Relaxed crystal structures

ErBi2O4I (P4/mmm), relaxed in PBE:
{"group": "P4/mmm", "cell": {"a": 3.925, "c": 9.744}, "sites": [["Er", "1a", 0, 0, 0], ["Bi", "2h", 0.5, 0.5, 0.2538], ["O", "4i", 0, 0.5, 0.1394], ["I", "1b", 0, 0, 0.5]]}

Ba2BiI (R-3m), relaxed in PBE:
{"group": "R-3m", "cell": {"a": 5.145, "c": 25.094}, "sites": [["Bi", "3a", 0, 0, 0], ["I", "3b", 0, 0, 0.5], ["Ba", "6c", 0, 0, 0.2602]]}

Sr3BiI3 (Pm-3m), relaxed in PBE:
{"group": "Pm-3m", "cell": {"a": 6.758}, "sites": [["Bi", "1a", 0, 0, 0], ["Sr", "3d", 0.5, 0, 0], ["I", "3c", 0, 0.5, 0.5]]}
